Relaxed crystal structures

NiTa5S4 (Aem2), relaxed in r2SCAN:
{"group": "Aem2", "cell": {"a": 7.369, "b": 17.073, "c": 5.507}, "sites": [["Ni", "4c", -0.0022, 0.25, 0], ["Ta", "4c", 0.3444, 0.25, 0.2496], ["Ta", "8d", 0.1053, 0.1112, 0.256], ["Ta", "8d", 0.7263, 0.1692, 0.2495], ["S", "8d", 0.4166, 0.1171, 0.3793], ["S", "8d", 0.8274, 0.0413, 0.381]]}
